Relaxed structures from a DFT study of these cases:
- Os (P63/mmc)
- pseudomorphic Os on Mo(100)

They can include metastable forms and reference structures, such as a clean host or a free molecule. Learned potentials proposed many of the starting structures, and made any amorphous part.

Whole layers (Mo10Os, net moment 0.9 μB), relaxed in r2SCAN+rVV10 with the first 2 atoms held:
11
Lattice="3.1433 0 0 0 3.1433 0 0 0 36.1" pbc="T T F"
Mo 0 0 2
Mo 1.572 1.572 3.572
Mo 0 0 5.116
Mo 1.571 1.571 6.706
Mo 3.142 3.142 8.263
Mo 1.571 1.571 9.853
Mo 3.142 3.142 11.398
Mo 1.57 1.57 13.02
Mo 3.142 3.142 14.535
Mo 1.57 1.57 16.196
Os 3.142 3.142 17.43

Whole layers (Mo10Os), relaxed in PBEsol with the first 2 atoms held:
11
Lattice="3.1296 0 0 0 3.1296 0 0 0 35.9426" pbc="T T F"
Mo 0 0 1.991
Mo 1.565 1.565 3.556
Mo 0 0 5.092
Mo 1.566 1.566 6.675
Mo 0.001 0.001 8.223
Mo 1.566 1.566 9.804
Mo 0.002 0.002 11.341
Mo 1.567 1.567 12.957
Mo 0.002 0.002 14.463
Mo 1.567 1.567 16.114
Os 0.002 0.002 17.353

Whole layers (Mo10Os), relaxed in rev-vdW-DF2 with the first 2 atoms held:
11
Lattice="3.1486 0 0 0 3.1486 0 0 0 36.161" pbc="T T F"
Mo 0 0 2.003
Mo 1.574 1.574 3.578
Mo 3.148 3.148 5.125
Mo 1.573 1.573 6.717
Mo 3.146 3.146 8.274
Mo 1.571 1.571 9.865
Mo 3.145 3.145 11.411
Mo 1.57 1.57 13.037
Mo 3.144 3.144 14.552
Mo 1.57 1.57 16.215
Os 3.144 3.144 17.463

Whole layers (Mo10Os), relaxed in RPBE with the first 2 atoms held:
11
Lattice="3.1749 0 0 0 3.1749 0 0 0 36.4628" pbc="T T F"
Mo 0 0 2.02
Mo 1.587 1.587 3.608
Mo 0 0 5.169
Mo 1.587 1.587 6.773
Mo 0 0 8.343
Mo 1.587 1.587 9.949
Mo 3.174 3.174 11.507
Mo 1.587 1.587 13.147
Mo 3.174 3.174 14.673
Mo 1.587 1.587 16.354
Os 3.174 3.174 17.601

Whole layers (Mo10Os2, net moment 0.7 μB), relaxed in r2SCAN+rVV10 with the first 2 atoms held:
12
Lattice="3.1433 0 0 0 3.1433 0 0 0 36.1" pbc="T T F"
Mo 0 0 2
Mo 1.572 1.572 3.572
Mo 0 0 5.136
Mo 1.572 1.572 6.696
Mo 0.001 0.001 8.288
Mo 1.573 1.573 9.841
Mo 0.002 0.002 11.431
Mo 1.574 1.574 12.981
Mo 0.002 0.002 14.581
Mo 1.574 1.574 16.111
Os 0.002 0.002 17.717
Os 1.574 1.574 18.841

Whole layers (Mo10Os2), relaxed in PBEsol with the first 2 atoms held:
12
Lattice="3.1296 0 0 0 3.1296 0 0 0 35.9426" pbc="T T F"
Mo 0 0 1.991
Mo 1.565 1.565 3.556
Mo 0 0 5.11
Mo 1.565 1.565 6.665
Mo 0 0 8.246
Mo 1.565 1.565 9.791
Mo 0 0 11.373
Mo 1.565 1.565 12.918
Mo 0 0 14.509
Mo 1.565 1.565 16.031
Os 0 0 17.63
Os 1.565 1.565 18.77

Whole layers (Mo10Os2), relaxed in rev-vdW-DF2 with the first 2 atoms held:
12
Lattice="3.1486 0 0 0 3.1486 0 0 0 36.161" pbc="T T F"
Mo 0 0 2.003
Mo 1.574 1.574 3.578
Mo 3.148 3.148 5.144
Mo 1.573 1.573 6.706
Mo 3.147 3.147 8.299
Mo 1.572 1.572 9.851
Mo 3.146 3.146 11.445
Mo 1.572 1.572 12.997
Mo 3.145 3.145 14.6
Mo 1.57 1.57 16.126
Os 3.144 3.144 17.741
Os 1.57 1.57 18.891

Whole layers (Mo10Os2), relaxed in RPBE with the first 2 atoms held:
12
Lattice="3.1749 0 0 0 3.1749 0 0 0 36.4628" pbc="T T F"
Mo 0 0 2.02
Mo 1.587 1.587 3.608
Mo 0 0 5.188
Mo 1.587 1.587 6.762
Mo 3.174 3.174 8.368
Mo 1.587 1.587 9.935
Mo 3.174 3.174 11.541
Mo 1.586 1.586 13.106
Mo 3.173 3.173 14.722
Mo 1.585 1.585 16.267
Os 3.172 3.172 17.895
Os 1.585 1.585 19.034

Whole layers (Mo10Os3, net moment 0.2 μB), relaxed in r2SCAN+rVV10 with the first 2 atoms held:
13
Lattice="3.1433 0 0 0 3.1433 0 0 0 36.1" pbc="T T F"
Mo 0 0 2
Mo 1.572 1.572 3.572
Mo 3.143 3.143 5.126
Mo 1.571 1.571 6.703
Mo 3.142 3.142 8.276
Mo 1.57 1.57 9.849
Mo 3.141 3.141 11.416
Mo 1.569 1.569 13.001
Mo 3.14 3.14 14.553
Mo 1.568 1.568 16.126
Os 3.14 3.14 17.592
Os 1.567 1.567 19.242
Os 3.139 3.139 20.37

Whole layers (Mo10Os3), relaxed in PBEsol with the first 2 atoms held:
13
Lattice="3.1296 0 0 0 3.1296 0 0 0 35.9426" pbc="T T F"
Mo 0 0 1.991
Mo 1.565 1.565 3.556
Mo 0 0 5.097
Mo 1.565 1.565 6.672
Mo 0 0 8.232
Mo 1.565 1.565 9.801
Mo 0 0 11.356
Mo 1.564 1.564 12.942
Mo 3.129 3.129 14.479
Mo 1.564 1.564 16.052
Os 3.129 3.129 17.503
Os 1.563 1.563 19.171
Os 3.128 3.128 20.314

Whole layers (Mo10Os3), relaxed in rev-vdW-DF2 with the first 2 atoms held:
13
Lattice="3.1486 0 0 0 3.1486 0 0 0 36.161" pbc="T T F"
Mo 0 0 2.003
Mo 1.574 1.574 3.578
Mo 3.148 3.148 5.131
Mo 1.573 1.573 6.714
Mo 3.147 3.147 8.283
Mo 1.572 1.572 9.861
Mo 3.146 3.146 11.427
Mo 1.571 1.571 13.022
Mo 3.145 3.145 14.568
Mo 1.571 1.571 16.151
Os 3.145 3.145 17.604
Os 1.57 1.57 19.314
Os 3.144 3.144 20.46

Whole layers (Mo10Os3), relaxed in RPBE with the first 2 atoms held:
13
Lattice="3.1749 0 0 0 3.1749 0 0 0 36.4628" pbc="T T F"
Mo 0 0 2.02
Mo 1.587 1.587 3.608
Mo 0 0 5.175
Mo 1.589 1.589 6.771
Mo 0.002 0.002 8.352
Mo 1.59 1.59 9.945
Mo 0.003 0.003 11.522
Mo 1.591 1.591 13.131
Mo 0.004 0.004 14.688
Mo 1.593 1.593 16.29
Os 0.006 0.006 17.75
Os 1.595 1.595 19.472
Os 0.008 0.008 20.607

Whole layers (Mo10Os, net moment 0.9 μB), relaxed in r2SCAN+rVV10 with the first 2 atoms held:
11
Lattice="3.1433 0 0 0 3.1433 0 0 0 36.1" pbc="T T F"
Mo 0 0 2
Mo 1.572 1.572 3.572
Mo 0 0 5.116
Mo 1.571 1.571 6.706
Mo 0 0 8.263
Mo 1.571 1.571 9.853
Mo 0 0 11.398
Mo 1.571 1.571 13.02
Mo 3.143 3.143 14.488
Os 1.571 1.571 16.209
Mo 3.143 3.143 17.445

Whole layers (Mo10Os), relaxed in PBEsol with the first 2 atoms held:
11
Lattice="3.1296 0 0 0 3.1296 0 0 0 35.9426" pbc="T T F"
Mo 0 0 1.991
Mo 1.565 1.565 3.556
Mo 0 0 5.093
Mo 1.565 1.565 6.675
Mo 0 0 8.224
Mo 1.565 1.565 9.804
Mo 0 0 11.345
Mo 1.565 1.565 12.954
Mo 0 0 14.42
Os 1.565 1.565 16.129
Mo 0 0 17.373

Whole layers (Mo10Os), relaxed in rev-vdW-DF2 with the first 2 atoms held:
11
Lattice="3.1486 0 0 0 3.1486 0 0 0 36.161" pbc="T T F"
Mo 0 0 2.003
Mo 1.574 1.574 3.578
Mo 0 0 5.125
Mo 1.574 1.574 6.718
Mo 0 0 8.275
Mo 1.574 1.574 9.866
Mo 0 0 11.415
Mo 1.574 1.574 13.037
Mo 0 0 14.508
Os 1.574 1.574 16.236
Mo 0 0 17.487

Whole layers (Mo10Os), relaxed in RPBE with the first 2 atoms held:
11
Lattice="3.1749 0 0 0 3.1749 0 0 0 36.4628" pbc="T T F"
Mo 0 0 2.02
Mo 1.587 1.587 3.608
Mo 0 0 5.169
Mo 1.587 1.587 6.773
Mo 0 0 8.344
Mo 1.587 1.587 9.949
Mo 0 0 11.509
Mo 1.587 1.587 13.147
Mo 0 0 14.629
Os 1.587 1.587 16.374
Mo 0 0 17.619
